Relaxed structures from a DFT study of the Si vacancy at the C core of the basal 30° Shockley partial in SiC (P63mc)

They can include metastable forms and reference structures, such as a clean host or a free molecule. Learned potentials proposed many of the starting structures, and made any amorphous part.

The defect in the dipole's cell (C448Si447, charge +1, net moment 1 μB), relaxed in r2SCAN:
895
Lattice="19.1785 -20.1684 -0.681 18.2296 20.1684 0.7312 0 0 12.3107" pbc="T T T"
Si 20.821 -2.201 0.131
C 15.379 -0.343 0.065
C 17.272 -17.958 0.195
Si 20.838 -17.335 0.198
C 20.89 -15.445 0.249
C 20.899 -5.355 0.243
Si 19.109 -4.731 0.232
C 19.054 -2.836 0.158
C 24.434 -2.801 0.183
Si 15.491 -2.228 0.199
Si 26.211 -2.138 0.195
C 15.553 -15.433 0.288
Si 19.114 -14.81 0.262
C 19.142 -12.914 0.293
C 24.505 -12.938 0.309
Si 15.584 -12.285 0.329
Si 20.926 -12.291 0.291
C 15.591 -10.398 0.33
C 20.933 -10.4 0.302
Si 17.369 -9.771 0.306
Si 22.714 -9.765 0.321
C 17.36 -7.877 0.289
C 22.707 -7.863 0.315
Si 15.581 -7.258 0.309
Si 20.92 -7.246 0.284
C 15.559 -5.37 0.283
Si 13.781 -4.748 0.332
Si 24.476 -4.698 0.276
C 13.734 -2.846 0.298
C 13.805 -12.899 0.37
C 10.257 -10.38 0.439
C 26.288 -10.411 0.376
Si 12.036 -9.765 0.387
Si 28.071 -9.776 0.439
C 12.031 -7.878 0.373
Si 10.254 -7.268 0.439
Si 26.286 -7.215 0.387
C 26.283 -5.303 0.356
C 28.068 -7.863 0.469
C 10.247 -5.387 0.461
Si 8.479 -4.768 0.541
Si 29.897 -4.702 0.541
C 31.675 -5.356 0.594
C 8.463 -2.892 0.613
C 29.942 -2.804 0.603
Si 10.172 -2.148 0.568
C 3.227 -2.843 0.681
Si 5.005 -2.222 0.677
Si 31.756 -2.194 0.691
C 5.101 -0.328 0.766
C 31.883 -0.298 0.839
Si 8.739 0.102 0.79
Si 3.34 0.31 0.785
Si 35.424 0.32 0.842
Si 30.145 0.344 0.912
C 3.433 2.199 0.875
Si 7.065 2.75 0.935
C 8.893 2.038 0.979
C 30.204 2.244 1.027
Si 33.741 2.845 0.964
C 7.101 4.656 0.987
Si 5.307 5.325 0.96
Si 7.112 7.852 1.031
Si 28.481 2.974 1.143
Si 10.686 5.25 1.084
Si 32.018 5.377 1.073
C 10.688 7.176 1.101
Si 12.495 2.59 1.231
C 12.462 4.553 1.16
C 28.491 4.831 1.166
Si 26.711 5.424 1.241
C 26.709 7.304 1.236
Si 12.465 7.832 1.176
Si 28.488 7.911 1.179
C 12.462 9.735 1.199
Si 14.245 10.378 1.249
Si 24.929 10.407 1.237
C 24.933 12.293 1.239
Si 12.473 12.916 1.241
C 24.999 2.254 1.313
C 17.863 4.719 1.336
C 23.183 4.755 1.317
Si 16.076 5.339 1.296
Si 21.406 5.373 1.333
C 16.051 7.233 1.259
C 21.385 7.265 1.303
Si 17.828 7.871 1.289
Si 23.156 7.9 1.284
C 17.817 9.759 1.285
C 23.152 9.781 1.271
Si 19.596 10.397 1.292
C 14.253 12.28 1.277
C 19.604 12.291 1.306
Si 17.827 12.911 1.31
Si 23.16 12.912 1.283
C 17.855 14.801 1.345
C 23.178 14.796 1.319
Si 16.083 15.435 1.341
Si 25.076 0.353 1.434
C 14.328 2.137 1.369
C 19.703 2.213 1.414
Si 17.916 2.832 1.405
Si 23.225 2.866 1.366
Si 21.412 15.432 1.351
C 16.136 17.331 1.404
Si 17.926 17.962 1.425
C 23.344 -0.298 1.521
Si 19.808 0.318 1.523
C 18.009 19.858 1.502
C 18.057 -0.327 1.559
Si 14.457 0.262 1.583
C 19.934 -17.961 1.723
Si 18.168 -17.33 1.742
C 16.396 -2.852 1.736
C 21.732 -2.824 1.692
Si 18.154 -2.216 1.684
Si 23.504 -2.182 1.686
C 18.216 -15.44 1.795
Si 16.446 -14.805 1.827
Si 21.792 -14.816 1.797
C 21.82 -12.918 1.827
Si 18.252 -12.29 1.837
Si 23.607 -12.298 1.846
C 18.26 -10.402 1.842
Si 20.04 -9.77 1.838
C 20.032 -7.873 1.825
Si 18.25 -7.256 1.821
C 18.228 -5.367 1.784
C 23.584 -5.336 1.817
Si 16.446 -4.746 1.802
Si 21.785 -4.72 1.775
C 27.209 -2.723 1.814
C 16.471 -12.911 1.858
Si 12.924 -12.271 1.92
C 12.927 -10.392 1.916
C 23.611 -10.401 1.864
Si 14.703 -9.771 1.875
Si 25.394 -9.764 1.906
C 14.695 -7.879 1.858
C 25.389 -7.852 1.914
Si 12.916 -7.265 1.901
Si 23.599 -7.232 1.858
C 12.897 -5.377 1.892
Si 27.193 -4.657 1.901
Si 12.844 -2.306 1.875
C 12.783 -0.48 1.921
Si 9.365 -9.767 1.987
C 9.364 -7.887 1.982
Si 7.59 -7.272 2.044
Si 28.967 -7.229 2.026
C 28.977 -5.322 2.047
Si 11.111 -4.763 1.99
C 11.071 -2.853 2.044
C 7.596 -5.396 2.079
Si 5.831 -4.754 2.134
Si 29.054 -2.161 2.144
Si 32.583 -4.726 2.158
C 5.854 -2.865 2.204
C 32.635 -2.828 2.229
Si 7.623 -2.272 2.193
Si 2.351 -2.21 2.231
Si 34.434 -2.203 2.27
C 7.755 -0.385 2.304
C 2.43 -0.314 2.304
Si 0.673 0.317 2.322
Si 5.998 0.284 2.322
Si 27.637 0.551 2.348
C 34.525 -0.307 2.37
Si 32.765 0.329 2.405
C 6.125 2.169 2.447
Si 4.343 2.82 2.431
C 29.276 -0.294 2.456
C 32.847 2.22 2.498
C 4.395 4.71 2.485
Si 8 5.297 2.547
Si 9.78 2.702 2.592
Si 31.094 2.863 2.568
C 9.787 4.621 2.601
C 31.126 4.753 2.618
C 8.007 7.209 2.573
Si 9.792 7.834 2.631
C 27.621 2.37 2.706
Si 13.378 5.266 2.729
Si 29.371 5.422 2.697
C 13.364 7.185 2.715
C 29.376 7.301 2.71
C 9.787 9.742 2.664
Si 11.568 10.382 2.729
C 11.591 2.073 2.818
Si 25.853 2.92 2.823
C 15.183 4.686 2.824
C 25.828 4.794 2.798
Si 24.055 5.399 2.841
C 18.721 7.251 2.835
C 24.044 7.285 2.82
Si 15.146 7.846 2.783
Si 20.495 7.884 2.839
Si 25.818 7.909 2.781
C 15.139 9.742 2.792
C 20.486 9.77 2.829
C 25.816 9.785 2.768
Si 16.923 10.386 2.822
Si 22.263 10.404 2.815
C 11.57 12.291 2.763
C 16.931 12.284 2.842
C 22.27 12.293 2.824
Si 15.152 12.909 2.827
Si 20.496 12.914 2.847
C 17.033 2.195 2.949
C 22.356 2.23 2.923
Si 15.232 2.801 2.907
Si 20.578 2.847 2.939
C 20.527 4.735 2.881
Si 18.747 5.358 2.87
C 15.18 14.802 2.863
C 20.52 14.801 2.883
Si 18.751 15.434 2.895
C 26.055 -0.247 2.988
Si 22.449 0.335 3.04
C 18.799 17.328 2.954
C 15.423 -0.354 3.125
C 20.701 -0.313 3.083
Si 17.162 0.302 3.076
C 19.054 -2.837 3.238
Si 20.819 -2.201 3.21
C 17.272 -17.957 3.272
Si 20.834 -17.332 3.274
C 20.887 -15.442 3.326
Si 19.112 -14.809 3.339
C 20.899 -5.355 3.322
Si 19.109 -4.733 3.311
C 24.45 -2.788 3.259
Si 15.506 -2.241 3.27
Si 26.239 -2.118 3.278
Si 11.76 0.219 3.3
C 15.553 -15.433 3.366
C 13.806 -12.9 3.448
C 19.141 -12.914 3.37
C 24.499 -12.926 3.387
Si 15.585 -12.288 3.406
Si 20.925 -12.291 3.368
C 15.593 -10.403 3.407
C 20.933 -10.4 3.38
Si 17.372 -9.775 3.384
Si 22.715 -9.765 3.397
C 17.367 -7.884 3.366
C 22.707 -7.865 3.392
Si 15.59 -7.271 3.387
Si 20.921 -7.247 3.362
C 15.575 -5.389 3.36
C 26.284 -5.302 3.431
Si 13.797 -4.788 3.416
Si 24.481 -4.691 3.353
C 13.77 -2.916 3.38
C 10.256 -10.382 3.518
C 26.288 -10.408 3.452
Si 12.037 -9.773 3.464
Si 28.071 -9.774 3.514
C 12.035 -7.89 3.451
C 28.068 -7.861 3.545
Si 10.254 -7.288 3.512
Si 26.287 -7.214 3.463
C 10.248 -5.418 3.533
Si 8.475 -4.796 3.623
Si 29.896 -4.703 3.623
C 31.674 -5.356 3.672
C 8.472 -2.924 3.699
C 29.938 -2.806 3.693
Si 10.228 -2.332 3.665
C 3.215 -2.846 3.759
Si 4.986 -2.223 3.756
Si 31.751 -2.189 3.776
C 5.066 -0.328 3.831
C 31.863 -0.294 3.936
Si 3.32 0.312 3.855
Si 8.575 0.253 3.893
Si 35.427 0.32 3.92
Si 30.104 0.352 4.007
C 3.426 2.202 3.951
Si 7.031 2.802 4.018
Si 33.741 2.846 4.041
Si 5.297 5.342 4.038
C 8.81 2.131 4.071
C 30.206 2.242 4.111
C 7.08 4.691 4.065
Si 7.11 7.857 4.107
C 10.206 -0.516 4.195
Si 28.476 2.93 4.23
C 28.487 4.807 4.247
Si 10.694 5.287 4.162
Si 32.019 5.377 4.151
C 10.688 7.199 4.178
Si 12.47 7.836 4.246
Si 12.541 2.778 4.341
C 12.496 4.665 4.272
Si 26.713 5.418 4.32
C 16.048 7.234 4.333
C 26.709 7.3 4.314
Si 28.487 7.911 4.258
C 12.465 9.738 4.272
C 23.15 9.779 4.349
Si 14.248 10.381 4.325
Si 24.927 10.403 4.316
C 24.931 12.286 4.321
Si 12.473 12.917 4.318
C 24.998 2.263 4.388
Si 23.225 2.867 4.441
C 17.862 4.72 4.412
C 23.182 4.755 4.394
Si 16.073 5.339 4.368
Si 21.405 5.373 4.41
C 21.384 7.265 4.38
Si 17.826 7.871 4.365
Si 23.154 7.899 4.361
C 17.817 9.759 4.363
Si 19.597 10.397 4.369
C 14.254 12.282 4.354
C 19.605 12.29 4.384
Si 17.828 12.911 4.388
Si 23.159 12.908 4.363
C 17.855 14.801 4.423
C 23.173 14.791 4.4
Si 16.083 15.435 4.418
Si 21.408 15.43 4.43
Si 25.114 0.37 4.495
C 14.357 2.176 4.453
C 19.704 2.213 4.492
Si 17.918 2.832 4.48
C 16.136 17.331 4.482
Si 17.926 17.962 4.504
C 18.054 -0.325 4.644
C 23.363 -0.289 4.583
Si 14.547 0.286 4.638
Si 19.806 0.319 4.605
C 18.009 19.858 4.582
C 12.861 -0.389 4.739
C 19.934 -17.96 4.801
Si 18.167 -17.33 4.82
C 16.398 -2.851 4.82
C 21.735 -2.82 4.769
Si 18.155 -2.213 4.765
Si 23.508 -2.174 4.759
C 18.216 -15.439 4.873
Si 16.446 -14.805 4.905
Si 21.786 -14.81 4.875
C 16.47 -12.911 4.938
C 21.816 -12.914 4.906
Si 18.251 -12.29 4.916
Si 23.604 -12.293 4.924
C 18.26 -10.402 4.922
C 23.61 -10.397 4.943
Si 20.04 -9.77 4.917
C 14.708 -7.894 4.936
C 20.033 -7.874 4.904
Si 18.251 -7.256 4.899
Si 23.599 -7.232 4.934
C 18.229 -5.367 4.864
C 23.584 -5.336 4.892
Si 16.447 -4.746 4.882
Si 21.787 -4.718 4.852
C 27.2 -2.733 4.895
Si 12.886 -2.282 4.903
Si 12.924 -12.271 4.999
C 12.928 -10.392 4.996
Si 14.709 -9.778 4.954
Si 25.394 -9.761 4.983
C 25.39 -7.849 4.992
Si 12.932 -7.293 4.981
C 12.93 -5.428 4.973
Si 27.191 -4.66 4.979
Si 9.366 -9.766 5.069
C 9.367 -7.884 5.067
Si 7.589 -7.275 5.126
Si 28.967 -7.23 5.104
C 28.975 -5.326 5.126
Si 11.159 -4.842 5.056
C 11.177 -3.011 5.079
C 7.592 -5.402 5.161
Si 5.829 -4.756 5.21
Si 32.585 -4.727 5.235
Si 7.601 -2.251 5.245
Si 29.025 -2.149 5.222
C 5.845 -2.868 5.275
C 32.64 -2.831 5.305
Si 2.353 -2.209 5.314
Si 34.437 -2.203 5.347
C 7.612 -0.357 5.351
C 2.438 -0.313 5.391
C 34.532 -0.308 5.446
Si 0.675 0.317 5.405
Si 5.924 0.304 5.397
C 29.164 -0.263 5.517
Si 32.777 0.33 5.474
C 6.097 2.19 5.522
Si 4.328 2.834 5.509
C 32.851 2.221 5.576
Si 9.792 2.746 5.65
Si 31.098 2.865 5.643
C 4.386 4.721 5.562
Si 7.997 5.313 5.62
C 9.793 4.653 5.674
C 31.127 4.755 5.695
C 8.006 7.221 5.651
Si 9.79 7.848 5.709
C 9.787 9.75 5.742
C 27.592 2.375 5.779
Si 13.397 5.332 5.819
Si 29.372 5.424 5.767
C 13.373 7.226 5.802
C 29.377 7.303 5.785
C 25.817 9.785 5.848
Si 11.571 10.385 5.805
C 11.571 12.292 5.84
C 10.249 -0.509 5.929
C 11.64 2.155 5.869
Si 25.838 2.931 5.898
C 15.189 4.709 5.909
C 25.822 4.801 5.878
Si 18.745 5.358 5.947
Si 24.052 5.403 5.919
C 18.719 7.252 5.912
C 24.042 7.287 5.898
Si 15.154 7.862 5.862
Si 20.494 7.884 5.916
Si 25.818 7.909 5.859
C 15.144 9.752 5.87
C 20.486 9.77 5.907
Si 16.926 10.39 5.899
Si 22.263 10.403 5.894
C 16.933 12.287 5.92
C 22.271 12.293 5.905
Si 15.154 12.91 5.904
Si 20.497 12.914 5.927
C 15.181 14.802 5.94
C 25.949 -0.284 6.044
C 17.04 2.204 6.032
C 22.359 2.23 6.001
Si 15.247 2.824 5.984
Si 20.579 2.847 6.018
C 20.527 4.735 5.959
C 20.52 14.801 5.964
Si 18.751 15.434 5.975
C 18.8 17.329 6.035
Si 11.878 0.277 6.137
Si 22.459 0.336 6.11
Si 27.592 0.555 6.141
C 15.418 -0.333 6.219
C 20.706 -0.312 6.162
Si 17.162 0.31 6.168
C 19.053 -2.834 6.319
C 24.433 -2.801 6.338
Si 20.821 -2.2 6.289
C 17.272 -17.957 6.351
Si 20.833 -17.332 6.353
C 15.553 -15.433 6.445
C 20.886 -15.442 6.404
Si 19.112 -14.809 6.417
C 19.141 -12.913 6.449
Si 20.924 -12.289 6.447
C 17.364 -7.879 6.446
Si 20.92 -7.245 6.44
C 15.569 -5.376 6.44
C 20.899 -5.354 6.4
Si 19.109 -4.73 6.39
Si 24.475 -4.697 6.432
C 13.76 -2.869 6.45
Si 15.507 -2.223 6.352
Si 26.211 -2.137 6.35
C 13.805 -12.899 6.527
C 24.499 -12.925 6.464
Si 15.585 -12.287 6.487
C 15.593 -10.401 6.49
C 20.933 -10.398 6.459
C 26.288 -10.404 6.53
Si 12.037 -9.77 6.546
Si 17.37 -9.773 6.463
Si 22.714 -9.763 6.476
C 12.034 -7.886 6.533
C 22.708 -7.862 6.471
Si 15.586 -7.263 6.464
Si 26.286 -7.214 6.542
C 26.282 -5.302 6.511
Si 13.792 -4.761 6.487
Si 10.257 -2.307 6.538
C 10.257 -10.381 6.598
Si 28.071 -9.771 6.594
C 28.068 -7.86 6.625
Si 10.256 -7.276 6.6
C 10.255 -5.4 6.618
C 31.674 -5.355 6.749
Si 8.484 -4.775 6.685
Si 29.897 -4.702 6.696
C 8.498 -2.895 6.734
C 3.226 -2.843 6.841
C 29.942 -2.804 6.758
Si 5.004 -2.219 6.836
Si 31.756 -2.193 6.846
Si 8.674 0.258 6.778
C 5.085 -0.325 6.938
C 31.883 -0.298 6.995
Si 3.33 0.313 6.952
Si 35.424 0.32 7
C 3.424 2.204 7.03
Si 30.145 0.344 7.067
C 8.843 2.129 7.117
Si 7.039 2.796 7.08
Si 33.741 2.846 7.12
C 7.085 4.689 7.137
Si 5.297 5.342 7.113
C 30.204 2.244 7.183
Si 10.693 5.31 7.24
Si 32.018 5.377 7.23
Si 7.108 7.863 7.184
Si 28.481 2.974 7.299
C 12.5 4.707 7.347
C 28.491 4.831 7.321
C 10.687 7.215 7.257
Si 12.471 7.851 7.331
Si 28.488 7.911 7.337
Si 12.544 2.834 7.385
Si 16.077 5.35 7.45
Si 26.711 5.424 7.397
C 16.05 7.242 7.415
C 26.709 7.303 7.392
Si 17.828 7.874 7.445
Si 23.155 7.899 7.44
C 12.466 9.747 7.354
C 17.818 9.762 7.441
C 23.151 9.78 7.428
Si 14.25 10.385 7.404
Si 19.597 10.398 7.448
Si 24.928 10.406 7.397
C 14.255 12.285 7.432
C 24.933 12.29 7.404
Si 12.474 12.918 7.396
Si 23.16 12.912 7.443
C 14.348 2.201 7.528
C 24.998 2.254 7.469
Si 23.224 2.866 7.522
C 17.862 4.724 7.494
C 23.182 4.755 7.473
Si 21.404 5.373 7.488
C 21.384 7.265 7.458
C 19.605 12.291 7.463
Si 17.828 12.913 7.466
C 17.855 14.802 7.502
C 23.179 14.796 7.482
Si 16.082 15.435 7.497
Si 21.413 15.432 7.51
Si 25.075 0.353 7.59
C 19.704 2.215 7.573
Si 17.919 2.837 7.562
C 16.135 17.331 7.561
Si 17.925 17.963 7.583
C 12.741 -0.354 7.737
C 18.049 -0.32 7.729
C 23.343 -0.297 7.678
Si 14.499 0.316 7.712
Si 19.805 0.32 7.687
C 18.008 19.858 7.664
C 21.732 -2.823 7.85
Si 18.151 -2.21 7.847
Si 23.504 -2.182 7.843
C 19.936 -17.96 7.881
Si 18.169 -17.329 7.899
C 18.224 -5.362 7.943
Si 21.785 -4.719 7.931
C 16.388 -2.839 7.904
C 18.216 -15.44 7.952
Si 16.447 -14.804 7.984
Si 21.789 -14.814 7.952
C 16.471 -12.91 8.016
C 21.818 -12.916 7.983
Si 18.252 -12.289 7.994
Si 23.604 -12.292 8.002
C 18.26 -10.4 8.001
C 23.61 -10.397 8.021
Si 14.702 -9.766 8.032
Si 20.039 -9.768 7.995
C 14.694 -7.873 8.013
C 20.031 -7.871 7.982
Si 18.248 -7.252 7.977
Si 23.599 -7.232 8.014
C 12.897 -5.359 8.048
C 23.584 -5.336 7.973
Si 16.441 -4.736 7.961
C 27.209 -2.723 7.97
Si 12.853 -2.235 7.968
Si 12.924 -12.27 8.078
C 12.927 -10.389 8.075
Si 9.367 -9.76 8.148
Si 25.394 -9.761 8.062
C 9.368 -7.875 8.149
C 25.389 -7.85 8.071
Si 12.915 -7.254 8.057
Si 11.121 -4.73 8.137
Si 27.193 -4.656 8.056
Si 7.594 -7.259 8.205
Si 28.967 -7.228 8.183
C 7.61 -5.376 8.239
C 28.977 -5.322 8.203
C 11.087 -2.79 8.157
Si 5.846 -4.741 8.287
Si 32.582 -4.726 8.314
C 5.895 -2.846 8.35
Si 7.682 -2.237 8.31
Si 29.054 -2.16 8.299
C 32.634 -2.828 8.385
Si 2.355 -2.208 8.39
Si 34.433 -2.203 8.426
C 7.87 -0.349 8.403
C 2.437 -0.313 8.473
C 34.524 -0.307 8.527
Si 0.677 0.318 8.485
Si 6.046 0.295 8.461
Si 27.637 0.551 8.503
C 29.276 -0.294 8.611
Si 32.764 0.329 8.561
C 6.12 2.182 8.59
Si 4.338 2.823 8.581
C 4.392 4.714 8.638
C 32.847 2.22 8.654
Si 9.758 2.763 8.708
Si 31.094 2.863 8.724
C 9.782 4.661 8.745
Si 7.989 5.32 8.696
C 8.004 7.224 8.727
C 31.126 4.753 8.774
Si 9.788 7.849 8.79
C 9.787 9.75 8.822
C 11.617 2.209 8.877
C 27.621 2.371 8.861
Si 13.393 5.331 8.904
Si 29.371 5.423 8.853
C 13.371 7.225 8.889
C 29.377 7.302 8.866
Si 15.153 7.862 8.944
Si 25.819 7.91 8.937
C 15.143 9.753 8.949
C 25.818 9.787 8.926
Si 11.57 10.386 8.887
C 11.571 12.293 8.92
Si 25.853 2.92 8.979
C 15.186 4.715 8.99
C 20.526 4.736 9.038
C 25.828 4.795 8.953
Si 18.745 5.36 9.027
Si 24.056 5.4 8.997
C 18.72 7.253 8.991
C 24.045 7.286 8.976
Si 20.494 7.885 8.995
C 20.487 9.771 8.985
Si 16.926 10.391 8.978
Si 22.263 10.405 8.972
C 16.932 12.287 8.998
C 22.27 12.294 8.982
Si 15.153 12.911 8.983
Si 20.496 12.915 9.004
C 15.179 14.803 9.019
C 20.521 14.803 9.041
C 26.056 -0.247 9.143
Si 11.816 0.381 9.11
C 17.03 2.206 9.111
C 22.355 2.23 9.08
Si 15.241 2.834 9.063
Si 20.577 2.848 9.098
Si 18.752 15.435 9.052
C 18.802 17.33 9.112
C 20.698 -0.312 9.242
Si 17.137 0.313 9.244
Si 22.447 0.335 9.197
C 15.363 -0.319 9.299
C 17.272 -17.957 9.428
Si 20.841 -17.335 9.43
C 19.051 -2.834 9.397
C 24.451 -2.788 9.415
Si 15.485 -2.212 9.433
Si 20.818 -2.2 9.368
Si 26.239 -2.118 9.434
C 15.554 -15.433 9.522
C 20.891 -15.445 9.483
Si 19.115 -14.81 9.495
C 19.142 -12.914 9.527
C 24.497 -12.924 9.542
Si 20.926 -12.291 9.525
C 20.933 -10.399 9.536
Si 17.368 -9.769 9.54
C 17.358 -7.874 9.522
C 22.706 -7.864 9.549
Si 15.579 -7.253 9.542
Si 20.919 -7.245 9.518
C 15.555 -5.364 9.516
C 20.897 -5.354 9.478
Si 19.107 -4.73 9.468
Si 24.482 -4.691 9.509
C 13.722 -2.83 9.531
C 13.806 -12.899 9.604
Si 15.585 -12.284 9.563
C 15.591 -10.396 9.565
C 26.288 -10.408 9.61
Si 12.036 -9.761 9.621
Si 22.714 -9.765 9.555
C 12.032 -7.871 9.608
Si 26.287 -7.214 9.619
C 26.285 -5.302 9.587
Si 13.777 -4.735 9.568
C 10.258 -10.377 9.675
Si 28.071 -9.773 9.674
C 28.068 -7.861 9.703
Si 10.26 -7.252 9.673
C 10.264 -5.358 9.697
C 31.674 -5.356 9.828
Si 8.499 -4.744 9.773
Si 29.895 -4.703 9.779
C 8.528 -2.842 9.842
C 29.938 -2.806 9.848
Si 10.288 -2.196 9.801
C 3.235 -2.839 9.911
Si 5.017 -2.216 9.903
Si 31.75 -2.189 9.931
C 5.134 -0.323 9.989
Si 3.356 0.311 10.013
Si 8.663 0.315 10.034
C 31.862 -0.294 10.091
Si 35.426 0.32 10.077
C 3.438 2.2 10.107
C 10.434 -0.236 10.178
Si 30.104 0.352 10.162
C 8.785 2.174 10.186
Si 7.016 2.816 10.155
Si 33.741 2.846 10.197
C 7.074 4.7 10.215
Si 5.293 5.346 10.192
C 30.206 2.242 10.267
Si 10.681 5.29 10.321
Si 32.019 5.377 10.306
C 10.684 7.199 10.336
Si 7.108 7.857 10.265
Si 12.521 2.8 10.435
Si 28.476 2.93 10.385
C 12.482 4.673 10.432
C 28.487 4.807 10.403
Si 12.468 7.841 10.416
Si 28.488 7.915 10.413
C 12.464 9.741 10.434
C 24.999 2.263 10.543
C 23.182 4.756 10.55
Si 16.075 5.346 10.533
Si 26.713 5.42 10.475
C 16.049 7.238 10.495
C 21.385 7.266 10.536
C 26.711 7.301 10.469
Si 17.828 7.873 10.524
Si 23.156 7.901 10.517
C 17.817 9.761 10.519
C 23.152 9.782 10.505
Si 14.247 10.382 10.483
Si 19.597 10.398 10.526
Si 24.929 10.409 10.472
C 14.253 12.283 10.51
C 19.604 12.291 10.54
C 24.933 12.295 10.476
Si 12.473 12.917 10.475
Si 17.828 12.912 10.544
Si 23.161 12.915 10.517
C 14.331 2.21 10.607
Si 17.914 2.835 10.642
Si 23.225 2.867 10.597
C 17.861 4.722 10.572
Si 21.406 5.374 10.566
C 17.855 14.802 10.579
C 23.182 14.801 10.552
Si 16.083 15.435 10.575
Si 21.416 15.435 10.584
C 16.137 17.331 10.638
C 23.364 -0.289 10.737
Si 25.115 0.37 10.65
C 19.699 2.214 10.651
Si 17.926 17.962 10.659
C 18.009 19.858 10.739
C 18.036 -0.322 10.801
Si 14.493 0.34 10.839
Si 19.797 0.319 10.761
C 21.736 -2.821 10.923
Si 18.146 -2.212 10.921
Si 23.509 -2.174 10.914
C 12.741 -0.283 10.901
C 19.939 -17.962 10.957
Si 18.17 -17.331 10.975
C 18.217 -15.44 11.029
Si 21.792 -14.816 11.032
C 18.222 -5.363 11.019
C 23.585 -5.336 11.047
Si 16.438 -4.737 11.036
Si 21.787 -4.718 11.007
C 16.382 -2.842 10.974
Si 16.447 -14.805 11.061
C 16.471 -12.91 11.093
C 21.819 -12.918 11.062
Si 18.252 -12.289 11.071
Si 23.606 -12.297 11.082
C 12.927 -10.386 11.15
C 18.259 -10.4 11.076
C 23.611 -10.4 11.1
Si 14.702 -9.766 11.108
Si 20.039 -9.769 11.072
Si 25.394 -9.763 11.14
C 14.694 -7.874 11.091
C 20.029 -7.872 11.059
C 25.39 -7.851 11.148
Si 12.916 -7.256 11.135
Si 18.246 -7.253 11.054
Si 23.6 -7.232 11.09
C 12.899 -5.366 11.127
Si 27.191 -4.66 11.134
C 27.2 -2.733 11.051
Si 12.834 -2.219 11.081
Si 12.924 -12.268 11.153
Si 9.367 -9.757 11.221
C 9.369 -7.87 11.217
Si 11.127 -4.74 11.242
C 11.511 0.411 11.197
Si 7.593 -7.258 11.275
Si 28.966 -7.23 11.261
C 7.605 -5.374 11.307
C 28.975 -5.326 11.282
C 11.103 -2.833 11.313
Si 5.837 -4.745 11.363
Si 32.584 -4.727 11.391
C 5.867 -2.856 11.426
Si 7.633 -2.243 11.4
Si 29.025 -2.149 11.378
C 32.64 -2.831 11.46
Si 2.361 -2.208 11.463
Si 34.436 -2.203 11.502
C 7.759 -0.36 11.522
C 2.451 -0.314 11.538
C 34.531 -0.308 11.601
Si 0.682 0.316 11.557
Si 6.01 0.295 11.563
Si 32.776 0.33 11.629
C 29.164 -0.263 11.672
C 6.124 2.178 11.677
C 32.85 2.221 11.731
Si 4.343 2.823 11.667
C 4.394 4.712 11.718
C 11.493 1.855 11.783
Si 9.738 2.689 11.761
Si 31.098 2.865 11.798
C 9.79 4.607 11.826
Si 7.996 5.294 11.777
C 8.008 7.206 11.807
C 27.592 2.375 11.934
C 31.127 4.755 11.85
Si 29.372 5.425 11.922
C 29.378 7.303 11.94
Si 9.79 7.835 11.871
C 9.787 9.742 11.901
C 25.823 4.801 12.032
Si 13.38 5.289 11.989
C 13.366 7.198 11.967
Si 15.148 7.851 12.023
Si 25.82 7.911 12.013
C 15.14 9.745 12.027
C 25.819 9.789 12.001
Si 11.568 10.382 11.965
Si 22.264 10.406 12.048
C 11.57 12.29 11.998
Si 25.839 2.931 12.053
C 15.182 4.701 12.071
C 20.528 4.735 12.114
Si 18.747 5.359 12.104
Si 24.053 5.404 12.074
C 18.722 7.252 12.069
C 24.044 7.289 12.053
Si 20.495 7.885 12.072
C 20.487 9.77 12.062
Si 16.923 10.387 12.055
C 16.931 12.284 12.075
C 22.27 12.295 12.057
Si 15.153 12.909 12.061
Si 20.497 12.916 12.08
C 15.18 14.801 12.096
C 20.522 14.804 12.115
Si 18.752 15.435 12.129
C 25.95 -0.285 12.199
C 17.023 2.2 12.188
C 22.359 2.23 12.156
Si 15.227 2.82 12.153
Si 20.579 2.847 12.174
C 18.805 17.33 12.188
C 20.707 -0.313 12.312
Si 17.14 0.306 12.326
Si 22.459 0.335 12.263
Si 27.592 0.555 12.296
